Relaxed point defects in Pt2In3 (P3m1)

Each is one defect in a periodic cell, named by the atoms that it adds and removes. Nearby atoms may have rearranged, and its site needn't be the most stable one. Unless it was free, the lattice is the bulk crystal's, which may come from another functional.

One Pt vacancy (In63Pt41), relaxed in r2SCAN:
104
Lattice="-9.1335 -7.9098 0 11.4169 -3.9549 0 -20.5503 -3.9549 16.7683" pbc="T T T"
In 2.285 -9.303 1.004
In -6.916 -9.191 1.004
In -2.292 -9.237 1.013
In -4.569 -5.261 1.013
In 0.012 -5.277 1.013
In 4.567 -5.273 1.001
In -2.219 -1.28 1.004
Pt -4.6 -10.54 1.861
Pt -0.012 -10.538 1.89
Pt -6.837 -6.585 1.89
Pt -2.283 -6.592 1.879
Pt 2.295 -6.624 1.861
Pt -0.001 -2.651 1.89
Pt -4.545 -2.611 1.861
In -9.133 -7.91 2.825
In -2.295 -11.852 2.856
In -4.568 -7.911 2.862
In 0.001 -7.911 2.862
In -6.833 -3.951 2.856
In -2.283 -3.953 2.862
In 2.278 -3.971 2.856
In -9.133 -10.536 4.688
In -4.575 -10.549 4.67
In -11.408 -6.597 4.688
In -6.859 -6.596 4.688
In -2.283 -6.592 4.684
In 2.29 -6.597 4.67
In -4.565 -2.628 4.67
Pt -6.853 -11.87 5.562
Pt -13.703 -7.905 5.562
Pt -9.133 -7.91 5.56
Pt -4.569 -7.915 5.567
Pt 0.005 -7.909 5.567
Pt -6.845 -3.954 5.562
Pt -2.287 -3.951 5.567
In -15.984 -9.228 6.512
In -11.418 -9.225 6.521
In -6.852 -9.231 6.521
In -2.283 -9.227 6.519
In -9.13 -5.274 6.521
In -4.566 -5.274 6.519
In -0.001 -5.273 6.519
In -11.416 -11.862 8.283
In -6.855 -11.866 8.279
In -13.699 -7.905 8.279
In -9.133 -7.91 8.286
In -4.57 -7.91 8.283
In -11.415 -3.957 8.283
In -6.847 -3.959 8.279
Pt -9.133 -13.184 9.295
Pt -15.984 -9.228 9.285
Pt -11.422 -9.226 9.299
Pt -6.849 -9.234 9.299
Pt -13.702 -5.273 9.295
Pt -9.129 -5.27 9.299
Pt -4.566 -5.272 9.295
In -18.264 -10.548 10.207
In -13.7 -10.543 10.207
In -9.139 -10.541 10.209
In -15.987 -6.593 10.207
In -11.41 -6.59 10.209
In -6.852 -6.599 10.209
In -2.283 -6.592 10.201
Pt -15.974 -11.87 11.158
Pt -11.421 -11.868 11.166
Pt -18.276 -7.915 11.158
Pt -13.7 -7.899 11.158
Pt -9.133 -7.91 11.201
Pt -4.562 -7.911 11.166
Pt -11.418 -3.95 11.166
In -15.984 -9.228 12.145
In -13.7 -13.192 12.16
In -20.558 -9.224 12.16
In -11.408 -9.225 12.159
In -6.858 -9.222 12.159
In -13.693 -5.268 12.16
In -9.135 -5.283 12.159
In -20.54 -11.852 13.868
In -15.99 -11.872 13.856
In -11.433 -11.862 13.868
In -18.27 -7.901 13.856
In -13.691 -7.911 13.856
In -9.133 -7.91 13.941
In -15.978 -3.97 13.868
Pt -18.265 -13.167 14.903
Pt -13.729 -13.215 14.904
Pt -20.564 -9.187 14.904
Pt -15.984 -9.228 14.884
Pt -11.432 -9.235 14.903
Pt -18.254 -5.283 14.903
Pt -13.658 -5.282 14.904
In -16.068 -14.554 15.79
In -13.706 -10.565 15.756
In -22.834 -10.546 15.767
In -18.28 -10.532 15.756
In -15.965 -6.587 15.756
In -11.329 -6.638 15.79
In -20.554 -6.492 15.79
Pt -25.132 -11.854 16.713
Pt -20.552 -11.883 16.713
Pt -15.999 -11.88 16.689
Pt -22.816 -7.902 16.713
Pt -18.273 -7.889 16.689
Pt -13.679 -7.916 16.689
